Relaxed structures from a DFT study of these cases:
- the reaction Ti(NMe2)4 → C8H23N4Ti* + H* (by C-H scission; Ti(NMe2)4 = tetrakis(dimethylamido)titanium) on bare Cu(111)
- the reaction Ti(NMe2)4 → Ti(NMe2)3* + NMe2* (Ti(NMe2)4 = tetrakis(dimethylamido)titanium) on bare Cu(111)
- tetrakis(dimethylamido)titanium adsorbed on bare Cu(111)

They can include metastable forms and reference structures, such as a clean host or a free molecule. Learned potentials proposed many of the starting structures, and made any amorphous part.

A slab (C8Cu64H24N4Ti), relaxed in r2SCAN+rVV10 with the first 32 atoms held:
101
Lattice="10.07 0 0 -5.035 8.7209 0 0 0 27.5" pbc="T T F"
Cu 0 1.454 6
Cu 2.518 1.454 6
Cu 5.035 1.454 6
Cu 7.552 1.454 6
Cu -1.259 3.634 6
Cu 1.259 3.634 6
Cu 3.776 3.634 6
Cu 6.294 3.634 6
Cu -2.518 5.814 6
Cu 0 5.814 6
Cu 2.518 5.814 6
Cu 5.035 5.814 6
Cu -3.776 7.994 6
Cu -1.259 7.994 6
Cu 1.259 7.994 6
Cu 3.776 7.994 6
Cu 1.259 0.727 8.056
Cu 3.776 0.727 8.056
Cu 6.294 0.727 8.056
Cu 8.811 0.727 8.056
Cu 0 2.907 8.056
Cu 2.518 2.907 8.056
Cu 5.035 2.907 8.056
Cu 7.552 2.907 8.056
Cu -1.259 5.087 8.056
Cu 1.259 5.087 8.056
Cu 3.776 5.087 8.056
Cu 6.294 5.087 8.056
Cu -2.518 7.267 8.056
Cu 0 7.267 8.056
Cu 2.518 7.267 8.056
Cu 5.035 7.267 8.056
Cu 7.545 0.011 10.077
Cu 1.273 2.165 10.128
Cu 3.743 2.169 10.128
Cu 6.281 2.18 10.081
Cu 8.806 2.181 10.079
Cu -0.018 4.359 10.069
Cu 2.51 4.364 10.079
Cu 5.032 4.362 10.076
Cu 7.542 4.369 10.077
Cu 1.249 6.545 10.08
Cu 3.769 6.548 10.084
Cu -3.781 6.566 10.098
Cu -1.27 6.574 10.124
Cu -5.024 8.718 10.099
Cu -0.031 8.71 10.13
Cu 2.536 0.017 10.265
Cu -0.044 1.451 12.095
Cu 5.035 1.465 12.093
Cu 7.537 1.461 12.123
Cu -1.283 3.634 12.104
Cu 6.284 3.631 12.116
Cu 1.237 3.665 12.076
Cu 3.77 3.662 12.084
Cu -2.545 5.798 12.091
Cu 0.005 5.796 12.082
Cu 2.51 5.822 12.122
Cu 5.013 5.813 12.092
Cu 1.277 7.989 12.087
Cu 3.756 7.999 12.108
Cu -3.806 7.991 12.222
Cu 2.483 1.486 12.43
Cu -1.249 7.96 12.435
H 3.497 3.686 14.432
N 2.378 1.901 14.55
H 0.269 2.151 14.512
H 4.684 6.02 14.503
N -0.892 7.718 14.529
H 1.218 7.747 14.484
H 1.19 3.647 14.551
H -1.797 5.8 14.648
H -0.046 5.787 14.646
H 5.518 0.612 14.678
H 6.398 5.683 14.695
H 3.889 8.429 14.683
H 4.463 2.26 14.782
C 1.16 2.616 14.938
C 3.502 2.732 14.986
C -0.924 6.336 15.018
C 0.385 8.285 14.966
Ti -2.605 8.657 14.998
C 5.573 6.257 15.113
N -4.246 7.681 15.095
C 4.624 8.39 15.506
H -0.193 0.69 15.815
H 1.069 2.665 16.035
H 3.423 2.969 16.055
H 5.373 5.905 16.138
H -0.912 6.312 16.118
H 0.507 8.184 16.052
H 4.153 7.88 16.358
N 2.686 0.036 16.926
H 4.437 1.228 16.883
H -3.957 7.523 17.496
C 3.76 0.753 17.59
C -3.154 8.104 17.939
H 4.357 0.074 18.218
H 3.364 1.535 18.255
H 1.436 0.117 18.629
H -2.541 7.427 18.553

A slab (C8Cu64H24N4Ti), relaxed in r2SCAN+rVV10 with the first 32 atoms held:
101
Lattice="10.07 0 0 -5.035 8.7209 0 0 0 27.5" pbc="T T F"
Cu 0 1.454 6
Cu 2.518 1.454 6
Cu 5.035 1.454 6
Cu 7.552 1.454 6
Cu -1.259 3.634 6
Cu 1.259 3.634 6
Cu 3.776 3.634 6
Cu 6.294 3.634 6
Cu -2.518 5.814 6
Cu 0 5.814 6
Cu 2.518 5.814 6
Cu 5.035 5.814 6
Cu -3.776 7.994 6
Cu -1.259 7.994 6
Cu 1.259 7.994 6
Cu 3.776 7.994 6
Cu 1.259 0.727 8.056
Cu 3.776 0.727 8.056
Cu 6.294 0.727 8.056
Cu 8.811 0.727 8.056
Cu 0 2.907 8.056
Cu 2.518 2.907 8.056
Cu 5.035 2.907 8.056
Cu 7.552 2.907 8.056
Cu -1.259 5.087 8.056
Cu 1.259 5.087 8.056
Cu 3.776 5.087 8.056
Cu 6.294 5.087 8.056
Cu -2.518 7.267 8.056
Cu 0 7.267 8.056
Cu 2.518 7.267 8.056
Cu 5.035 7.267 8.056
Cu 2.509 0.006 10.075
Cu 5.03 0 10.082
Cu 7.542 0 10.081
Cu 10.064 0.006 10.074
Cu 1.252 2.206 10.099
Cu 3.768 2.185 10.079
Cu 6.286 2.182 10.082
Cu 8.805 2.185 10.079
Cu 5.025 4.366 10.081
Cu 7.548 4.366 10.08
Cu -1.237 6.533 10.127
Cu 3.738 6.531 10.126
Cu -3.784 6.553 10.068
Cu 0 4.388 10.156
Cu 2.502 4.387 10.156
Cu 1.251 6.511 10.222
Cu -0.012 1.458 12.098
Cu 2.513 1.459 12.1
Cu 5.031 1.467 12.124
Cu 7.538 1.467 12.121
Cu -1.286 3.618 12.095
Cu 3.786 3.617 12.096
Cu 6.285 3.63 12.11
Cu -2.555 5.822 12.078
Cu 5.053 5.823 12.077
Cu -3.786 8.009 12.114
Cu -1.28 8.028 12.086
Cu 1.248 8.04 12.108
Cu 3.777 8.027 12.083
Cu 1.25 3.643 12.205
Cu -0.05 5.824 12.427
Cu 2.546 5.823 12.427
H 0.156 1.359 14.492
H 2.579 1.53 14.516
H -1.708 4.26 14.532
H 4.297 4.328 14.499
N -0.452 5.972 14.535
N 2.946 5.967 14.535
H -1.488 7.807 14.468
H 3.887 7.854 14.45
H -2.55 5.786 14.66
H 5.051 5.901 14.652
H 2.158 7.934 14.748
H 0.241 7.976 14.728
H -0.843 2.705 15.035
Ti 1.244 4.978 14.977
C -1.646 5.25 14.983
C 4.181 5.306 14.967
C -0.621 7.358 14.978
C 3.055 7.359 14.978
N 1.243 3.065 15.062
C 0.099 2.194 15.214
C 2.45 2.3 15.299
H 3.342 2.92 15.292
H -1.664 5.164 16.081
H 4.209 5.205 16.063
H -0.81 7.403 16.058
H 3.265 7.413 16.054
H 0.076 1.754 16.224
H 2.396 1.782 16.269
N 1.233 5.23 16.908
H 1.234 7.347 16.878
H 1.203 3.202 17.473
C 1.232 6.516 17.579
C 1.208 4.192 17.919
H 0.346 6.624 18.223
H 2.113 6.624 18.23
H 0.317 4.285 18.559
H 2.081 4.266 18.585

A slab (C8Cu64H24N4Ti), relaxed in r2SCAN+rVV10 with the first 32 atoms held:
101
Lattice="10.07 0 0 -5.035 8.7209 0 0 0 27.5" pbc="T T F"
Cu 0 1.454 6
Cu 2.518 1.454 6
Cu 5.035 1.454 6
Cu 7.552 1.454 6
Cu -1.259 3.634 6
Cu 1.259 3.634 6
Cu 3.776 3.634 6
Cu 6.294 3.634 6
Cu -2.518 5.814 6
Cu 0 5.814 6
Cu 2.518 5.814 6
Cu 5.035 5.814 6
Cu -3.776 7.994 6
Cu -1.259 7.994 6
Cu 1.259 7.994 6
Cu 3.776 7.994 6
Cu 1.259 0.727 8.056
Cu 3.776 0.727 8.056
Cu 6.294 0.727 8.056
Cu 8.811 0.727 8.056
Cu 0 2.907 8.056
Cu 2.518 2.907 8.056
Cu 5.035 2.907 8.056
Cu 7.552 2.907 8.056
Cu -1.259 5.087 8.056
Cu 1.259 5.087 8.056
Cu 3.776 5.087 8.056
Cu 6.294 5.087 8.056
Cu -2.518 7.267 8.056
Cu 0 7.267 8.056
Cu 2.518 7.267 8.056
Cu 5.035 7.267 8.056
Cu 5.026 0.002 10.08
Cu 7.55 0 10.077
Cu 10.06 0.007 10.079
Cu -1.264 2.203 10.099
Cu 1.244 2.213 10.127
Cu 3.768 2.184 10.079
Cu 6.289 2.183 10.084
Cu 2.483 4.349 10.129
Cu -2.506 4.356 10.098
Cu 5.027 4.37 10.076
Cu -1.243 6.527 10.126
Cu 1.226 6.532 10.13
Cu 3.762 6.542 10.082
Cu 6.288 6.539 10.077
Cu -2.535 8.718 10.069
Cu 0.016 4.381 10.264
Cu -0.034 1.433 12.095
Cu 2.524 1.435 12.075
Cu 7.536 1.449 12.108
Cu 5.028 1.458 12.122
Cu 3.788 3.629 12.086
Cu 6.272 3.631 12.094
Cu -2.557 5.812 12.091
Cu 2.517 5.822 12.094
Cu 5.017 5.821 12.117
Cu -3.798 7.988 12.103
Cu -1.282 8.023 12.082
Cu 1.253 8.026 12.087
Cu 3.765 7.992 12.124
Cu -1.287 3.624 12.22
Cu 1.258 3.602 12.431
Cu -0.037 5.853 12.436
H 3.673 3.372 14.431
H 0.724 1.352 14.511
H 2.48 1.397 14.544
H 6.29 3.239 14.502
N 1.568 3.301 14.548
N -0.074 6.279 14.53
H 1.012 8.088 14.488
H -2.188 6.465 14.639
H -1.316 7.983 14.645
H 7.967 1.342 14.688
H 6.859 4.889 14.702
H 2.012 6.656 14.685
H 2.925 4.924 14.781
C 1.575 1.889 14.934
C 2.851 3.856 14.985
Ti -0.11 4.325 14.999
C -1.287 6.947 15.014
C 1.057 7.098 14.97
N -1.773 3.389 15.102
C 6.94 3.887 15.116
C 8.305 1.994 15.511
H -0.773 1.668 15.818
H 1.576 1.785 16.031
H 3.016 3.669 16.054
H 6.532 3.887 16.14
H -1.307 6.967 16.115
H 1.027 7.254 16.056
H 7.628 1.844 16.363
N 0.108 4.495 16.927
H 2.014 5.418 16.882
H -1.762 3.714 17.502
C 1.266 5.068 17.589
C -0.856 4.12 17.942
H 0.976 5.924 18.218
H 1.747 4.335 18.253
H -0.438 3.368 18.629
H -1.135 4.988 18.56

A slab (C8Cu64H24N4Ti), relaxed in r2SCAN+rVV10 with the first 32 atoms held:
101
Lattice="10.07 0 0 -5.035 8.7209 0 0 0 27.5" pbc="T T F"
Cu 0 1.454 6
Cu 2.518 1.454 6
Cu 5.035 1.454 6
Cu 7.552 1.454 6
Cu -1.259 3.634 6
Cu 1.259 3.634 6
Cu 3.776 3.634 6
Cu 6.294 3.634 6
Cu -2.518 5.814 6
Cu 0 5.814 6
Cu 2.518 5.814 6
Cu 5.035 5.814 6
Cu -3.776 7.994 6
Cu -1.259 7.994 6
Cu 1.259 7.994 6
Cu 3.776 7.994 6
Cu 1.259 0.727 8.056
Cu 3.776 0.727 8.056
Cu 6.294 0.727 8.056
Cu 8.811 0.727 8.056
Cu 0 2.907 8.056
Cu 2.518 2.907 8.056
Cu 5.035 2.907 8.056
Cu 7.552 2.907 8.056
Cu -1.259 5.087 8.056
Cu 1.259 5.087 8.056
Cu 3.776 5.087 8.056
Cu 6.294 5.087 8.056
Cu -2.518 7.267 8.056
Cu 0 7.267 8.056
Cu 2.518 7.267 8.056
Cu 5.035 7.267 8.056
Cu 10.06 0.005 10.076
Cu 1.245 2.18 10.068
Cu 3.768 2.182 10.081
Cu 6.286 2.184 10.079
Cu 8.804 2.184 10.074
Cu -2.523 4.371 10.081
Cu -0.011 4.399 10.127
Cu 2.509 4.368 10.081
Cu 5.029 4.367 10.082
Cu -3.778 6.546 10.083
Cu 3.769 6.547 10.08
Cu -2.5 8.706 10.129
Cu 2.493 8.714 10.098
Cu 1.23 6.539 10.15
Cu -1.236 6.564 10.225
Cu -0.024 8.708 10.153
Cu -0.017 1.454 12.114
Cu 2.492 1.483 12.083
Cu 5.032 1.484 12.095
Cu 7.545 1.46 12.092
Cu -1.286 3.619 12.085
Cu 1.259 3.614 12.075
Cu 3.777 3.642 12.11
Cu 6.275 3.641 12.12
Cu -2.56 5.799 12.11
Cu 2.538 5.818 12.096
Cu 5.02 5.812 12.126
Cu -3.819 7.996 12.088
Cu 3.766 7.994 12.108
Cu 1.244 7.996 12.195
Cu 0.008 5.79 12.427
Cu -1.295 8.036 12.432
H -0.957 3.571 14.439
H 7.843 1.269 14.479
H 1.349 3.652 14.54
H 2.242 5.165 14.508
H -3.755 8.208 14.481
N -1.646 8.278 14.53
H 4.253 1.496 14.637
N 0.129 5.377 14.552
H 2.501 1.469 14.65
H 6.128 1.581 14.713
H -2.991 6.639 14.687
H 3.651 7.605 14.685
H -1.949 4.98 14.789
C 1.36 4.681 14.933
C 3.395 0.941 15.015
C -0.979 4.526 14.991
Ti 0.069 7.341 15.002
C -2.912 7.69 14.968
C 6.972 1.023 15.114
N 1.707 8.317 15.114
C 2.923 7.631 15.514
H 2.726 6.606 15.826
H 1.454 4.627 16.03
H 3.392 0.967 16.116
H 7.192 1.386 16.131
H -0.894 4.292 16.06
H -3.039 7.796 16.053
H 3.392 8.15 16.361
H -1.93 6.03 16.88
N -0.189 7.235 16.93
H 1.411 8.476 17.508
C -1.258 6.509 17.589
C 0.611 7.887 17.947
H -1.862 7.18 18.219
H -0.858 5.727 18.252
H 1.059 7.152 18.634
H -0.007 8.557 18.565

A slab (C8Cu64H24N4Ti), relaxed in r2SCAN+rVV10 with the first 32 atoms held:
101
Lattice="10.07 0 0 -5.035 8.7209 0 0 0 27.5" pbc="T T F"
Cu 0 1.454 6
Cu 2.518 1.454 6
Cu 5.035 1.454 6
Cu 7.552 1.454 6
Cu -1.259 3.634 6
Cu 1.259 3.634 6
Cu 3.776 3.634 6
Cu 6.294 3.634 6
Cu -2.518 5.814 6
Cu 0 5.814 6
Cu 2.518 5.814 6
Cu 5.035 5.814 6
Cu -3.776 7.994 6
Cu -1.259 7.994 6
Cu 1.259 7.994 6
Cu 3.776 7.994 6
Cu 1.259 0.727 8.056
Cu 3.776 0.727 8.056
Cu 6.294 0.727 8.056
Cu 8.811 0.727 8.056
Cu 0 2.907 8.056
Cu 2.518 2.907 8.056
Cu 5.035 2.907 8.056
Cu 7.552 2.907 8.056
Cu -1.259 5.087 8.056
Cu 1.259 5.087 8.056
Cu 3.776 5.087 8.056
Cu 6.294 5.087 8.056
Cu -2.518 7.267 8.056
Cu 0 7.267 8.056
Cu 2.518 7.267 8.056
Cu 5.035 7.267 8.056
Cu 10.061 0.006 10.074
Cu 1.244 2.182 10.068
Cu 3.769 2.183 10.082
Cu 6.286 2.185 10.08
Cu 8.802 2.183 10.076
Cu -2.522 4.37 10.083
Cu -0.012 4.398 10.129
Cu 2.507 4.367 10.081
Cu 5.03 4.365 10.083
Cu -3.778 6.544 10.081
Cu 3.768 6.546 10.078
Cu -2.499 8.706 10.127
Cu 2.491 8.717 10.097
Cu 1.228 6.541 10.154
Cu -1.236 6.562 10.224
Cu -0.025 8.71 10.151
Cu -0.019 1.456 12.112
Cu 2.49 1.481 12.076
Cu 5.036 1.485 12.099
Cu 7.538 1.463 12.106
Cu -1.287 3.614 12.087
Cu 1.262 3.614 12.082
Cu 3.774 3.646 12.111
Cu 6.275 3.638 12.128
Cu -2.561 5.798 12.108
Cu 2.534 5.815 12.095
Cu 5.021 5.811 12.12
Cu -3.816 7.994 12.083
Cu 3.766 8 12.091
Cu 1.242 8.001 12.197
Cu 0.009 5.78 12.434
Cu -1.288 8.029 12.422
H -3.712 8.157 14.413
H 2.438 1.459 14.543
H 4.192 1.574 14.523
H -0.937 3.509 14.5
N 0.069 5.363 14.53
H 3.72 8.529 14.512
H 1.399 3.723 14.63
H 2.188 5.285 14.649
N -1.61 8.314 14.552
H 6.994 1.62 14.711
H -1.999 4.897 14.692
H 3.23 6.85 14.691
H -2.904 6.639 14.775
C 3.36 1.004 14.939
C -1.025 4.499 14.976
C 1.311 4.751 15.013
Ti 0.079 7.315 15.008
C -2.875 7.71 14.976
C 3.103 7.843 15.118
N 1.725 8.278 15.113
C 6.688 0.948 15.53
H 5.682 1.224 15.84
H 3.345 1.107 16.036
H -3.058 7.893 16.043
H -0.986 4.351 16.064
H 1.327 4.719 16.113
H 3.514 7.848 16.141
H 7.356 1.123 16.384
H -2.025 6.168 16.883
N -0.139 7.13 16.934
H 1.72 7.936 17.51
C -1.287 6.535 17.592
C 0.82 7.516 17.95
H -0.983 5.687 18.225
H -1.787 7.261 18.253
H 1.112 6.65 18.564
H 0.392 8.26 18.64

A slab (C8Cu64H24N4Ti), relaxed in r2SCAN+rVV10 with the first 32 atoms held:
101
Lattice="10.07 0 0 -5.035 8.7209 0 0 0 27.5" pbc="T T F"
Cu 0 1.454 6
Cu 2.518 1.454 6
Cu 5.035 1.454 6
Cu 7.552 1.454 6
Cu -1.259 3.634 6
Cu 1.259 3.634 6
Cu 3.776 3.634 6
Cu 6.294 3.634 6
Cu -2.518 5.814 6
Cu 0 5.814 6
Cu 2.518 5.814 6
Cu 5.035 5.814 6
Cu -3.776 7.994 6
Cu -1.259 7.994 6
Cu 1.259 7.994 6
Cu 3.776 7.994 6
Cu 1.259 0.727 8.056
Cu 3.776 0.727 8.056
Cu 6.294 0.727 8.056
Cu 8.811 0.727 8.056
Cu 0 2.907 8.056
Cu 2.518 2.907 8.056
Cu 5.035 2.907 8.056
Cu 7.552 2.907 8.056
Cu -1.259 5.087 8.056
Cu 1.259 5.087 8.056
Cu 3.776 5.087 8.056
Cu 6.294 5.087 8.056
Cu -2.518 7.267 8.056
Cu 0 7.267 8.056
Cu 2.518 7.267 8.056
Cu 5.035 7.267 8.056
Cu 2.508 0.006 10.076
Cu 5.029 -0.001 10.083
Cu 7.54 -0.001 10.081
Cu 10.063 0.004 10.073
Cu 1.253 2.205 10.097
Cu 3.768 2.184 10.08
Cu 6.284 2.182 10.082
Cu 8.804 2.185 10.079
Cu 5.024 4.365 10.082
Cu 7.547 4.366 10.081
Cu -1.237 6.532 10.129
Cu 3.738 6.53 10.127
Cu -3.783 6.552 10.068
Cu 0 4.388 10.154
Cu 2.504 4.386 10.152
Cu 1.25 6.51 10.223
Cu -0.01 1.457 12.09
Cu 2.513 1.461 12.105
Cu 5.029 1.467 12.127
Cu 7.537 1.466 12.119
Cu -1.286 3.62 12.095
Cu 3.784 3.615 12.099
Cu 6.286 3.629 12.111
Cu -2.556 5.82 12.083
Cu 5.052 5.823 12.077
Cu -3.786 8.008 12.112
Cu -1.282 8.029 12.087
Cu 1.247 8.039 12.108
Cu 3.775 8.026 12.083
Cu 1.251 3.644 12.198
Cu -0.054 5.824 12.433
Cu 2.541 5.82 12.424
H 3.852 7.854 14.421
H 0.466 1.227 14.51
H 4.29 4.301 14.52
H 5.059 5.883 14.548
N -0.444 5.997 14.532
H -1.557 7.788 14.493
H -2.526 5.638 14.613
N 2.95 5.949 14.554
H 2.912 1.863 14.703
H -0.749 2.486 14.674
H -1.548 4.189 14.685
H 0.176 8.025 14.674
H 2.134 7.901 14.788
C 4.207 5.305 14.939
Ti 1.233 4.996 15.005
C -1.591 5.225 15.02
C 3.051 7.345 14.984
C -0.651 7.378 14.968
C 0.174 2.107 15.11
N 1.234 3.089 15.104
C 2.478 2.462 15.521
H 3.216 3.201 15.831
H 4.302 5.261 16.036
H -0.031 1.754 16.134
H -1.64 5.256 16.119
H -0.794 7.427 16.055
H 3.303 7.409 16.051
H 2.301 1.796 16.376
N 1.177 5.27 16.932
H 1.29 7.384 16.888
H 0.938 3.257 17.501
C 1.231 6.56 17.595
C 1.025 4.244 17.944
H 0.339 6.72 18.219
H 2.103 6.628 18.264
H 1.879 4.239 18.639
H 0.126 4.425 18.554

A slab (C8Cu64H24N4Ti), relaxed in r2SCAN+rVV10 with the first 32 atoms held:
101
Lattice="10.07 0 0 -5.035 8.7209 0 0 0 27.5" pbc="T T F"
Cu 0 1.454 6
Cu 2.518 1.454 6
Cu 5.035 1.454 6
Cu 7.552 1.454 6
Cu -1.259 3.634 6
Cu 1.259 3.634 6
Cu 3.776 3.634 6
Cu 6.294 3.634 6
Cu -2.518 5.814 6
Cu 0 5.814 6
Cu 2.518 5.814 6
Cu 5.035 5.814 6
Cu -3.776 7.994 6
Cu -1.259 7.994 6
Cu 1.259 7.994 6
Cu 3.776 7.994 6
Cu 1.259 0.727 8.056
Cu 3.776 0.727 8.056
Cu 6.294 0.727 8.056
Cu 8.811 0.727 8.056
Cu 0 2.907 8.056
Cu 2.518 2.907 8.056
Cu 5.035 2.907 8.056
Cu 7.552 2.907 8.056
Cu -1.259 5.087 8.056
Cu 1.259 5.087 8.056
Cu 3.776 5.087 8.056
Cu 6.294 5.087 8.056
Cu -2.518 7.267 8.056
Cu 0 7.267 8.056
Cu 2.518 7.267 8.056
Cu 5.035 7.267 8.056
Cu 2.502 0.014 10.098
Cu 5.017 0.017 10.093
Cu 7.551 0.005 10.135
Cu 1.263 2.19 10.083
Cu 3.777 2.188 10.075
Cu 6.303 2.166 10.146
Cu 8.785 2.173 10.114
Cu 0.004 4.351 10.103
Cu 2.518 4.364 10.084
Cu 5.025 4.367 10.09
Cu 7.54 4.362 10.096
Cu -1.273 6.542 10.092
Cu 1.253 6.536 10.086
Cu 6.281 6.539 10.099
Cu 3.77 6.577 10.144
Cu 5.008 8.717 10.118
Cu 0.055 1.493 12.066
Cu -1.266 3.649 12.113
Cu 3.771 3.632 12.138
Cu 6.277 3.644 12.13
Cu -2.537 5.816 12.138
Cu -0.032 5.798 12.12
Cu 2.506 5.799 12.112
Cu -3.784 7.989 12.118
Cu -1.296 7.988 12.124
Cu 1.169 7.96 12.063
Cu 2.531 1.476 12.153
Cu 4.985 1.471 12.164
Cu 1.281 3.638 12.174
Cu 5.018 5.816 12.154
Cu 7.518 1.457 12.269
Cu 3.757 7.994 12.318
N 8.13 0.396 13.865
H -0.176 1.549 14.186
H 1.301 8.003 14.19
H 2.251 5.719 14.548
H 2.071 0.677 14.56
H 6.831 4.382 14.637
C 9.104 1.029 14.746
Ti 3.483 3.143 14.727
C 2.068 8.566 14.743
H 6.214 2.737 14.812
H 0.54 5.341 14.762
H -1.736 8.236 15.047
C 1.536 5.241 15.227
H 6.586 0.643 15.293
C 6.211 3.73 15.276
H 5.349 6.287 15.27
H 9.591 0.29 15.402
C 2.755 0.414 15.376
H 8.617 1.78 15.388
N 4.865 4.246 15.409
N 1.876 3.855 15.452
H 2.512 7.884 15.484
N 3.659 1.504 15.674
C 4.863 5.58 15.962
H -0.063 3.408 16.121
H 3.849 5.926 16.148
H 1.528 5.804 16.173
H 2.151 0.144 16.257
H 6.702 3.654 16.26
C 0.983 3.259 16.42
H 1.166 2.191 16.519
H 4.971 0.274 16.776
C 4.437 1.231 16.861
H 5.417 5.608 16.911
H 5.163 2.022 17.043
H 1.111 3.726 17.407
H 3.783 1.158 17.742

A slab (C8Cu64H24N4Ti), relaxed in r2SCAN+rVV10 with the first 32 atoms held:
101
Lattice="10.07 0 0 -5.035 8.7209 0 0 0 27.5" pbc="T T F"
Cu 0 1.454 6
Cu 2.518 1.454 6
Cu 5.035 1.454 6
Cu 7.552 1.454 6
Cu -1.259 3.634 6
Cu 1.259 3.634 6
Cu 3.776 3.634 6
Cu 6.294 3.634 6
Cu -2.518 5.814 6
Cu 0 5.814 6
Cu 2.518 5.814 6
Cu 5.035 5.814 6
Cu -3.776 7.994 6
Cu -1.259 7.994 6
Cu 1.259 7.994 6
Cu 3.776 7.994 6
Cu 1.259 0.727 8.056
Cu 3.776 0.727 8.056
Cu 6.294 0.727 8.056
Cu 8.811 0.727 8.056
Cu 0 2.907 8.056
Cu 2.518 2.907 8.056
Cu 5.035 2.907 8.056
Cu 7.552 2.907 8.056
Cu -1.259 5.087 8.056
Cu 1.259 5.087 8.056
Cu 3.776 5.087 8.056
Cu 6.294 5.087 8.056
Cu -2.518 7.267 8.056
Cu 0 7.267 8.056
Cu 2.518 7.267 8.056
Cu 5.035 7.267 8.056
Cu 5.039 0.002 10.037
Cu 7.536 0.028 10.119
Cu 1.251 2.185 10.075
Cu 3.778 2.176 10.087
Cu 6.292 2.203 10.15
Cu 8.799 2.186 10.08
Cu -0.031 4.348 10.1
Cu 2.514 4.366 10.072
Cu 5.052 4.358 10.147
Cu -1.286 6.535 10.13
Cu 3.784 6.53 10.095
Cu 1.247 6.557 10.077
Cu -2.514 8.717 10.089
Cu 5.021 8.719 10.067
Cu 7.527 4.381 10.215
Cu 6.297 6.523 10.151
Cu 0.028 1.436 12.084
Cu 4.992 1.424 12.114
Cu 2.489 1.473 12.109
Cu 1.26 3.628 12.108
Cu 3.74 3.621 12.097
Cu 0.017 5.779 12.082
Cu 2.498 5.817 12.083
Cu -3.801 8.025 12.083
Cu -1.244 8.022 12.098
Cu 1.259 7.99 12.146
Cu 3.772 7.99 12.095
Cu 7.596 1.474 12.194
Cu -1.246 3.602 12.169
Cu 5.015 5.819 12.216
Cu 6.219 3.638 12.348
Cu -2.498 5.889 12.395
H 0.007 8.685 13.074
C 7.832 2.577 13.976
H -1.373 3.226 14.194
N 6.587 3.178 14.396
H -3.387 8.084 14.427
H 8.025 1.636 14.507
N -2.241 6.297 14.485
H 5.579 1.325 14.558
H 2.473 5.362 14.596
H 3.437 7.566 14.565
H 3.505 3.951 14.702
H -0.148 6.528 14.655
H -1.676 8.324 14.733
H -0.707 4.87 14.85
Ti 6.284 5.078 14.869
C -2.524 7.661 14.947
N 4.499 5.798 14.984
C 5.76 2.233 15.145
C 3.338 4.94 15.133
C -0.956 5.908 15.071
C 4.129 7.159 15.323
H 4.794 2.666 15.395
H 4.991 7.821 15.375
H -2.701 7.671 16.035
H 6.269 1.954 16.074
H 3.062 4.834 16.194
H -0.976 6.044 16.16
H 3.61 7.189 16.292
H -1.881 3.454 16.508
N 6.603 4.822 16.769
C 7.634 3.957 17.303
H 5.096 6.105 17.477
H -1.711 4.518 17.912
C 5.876 5.446 17.852
H 7.205 3.183 17.958
H 5.404 4.693 18.502
H 6.544 6.042 18.495
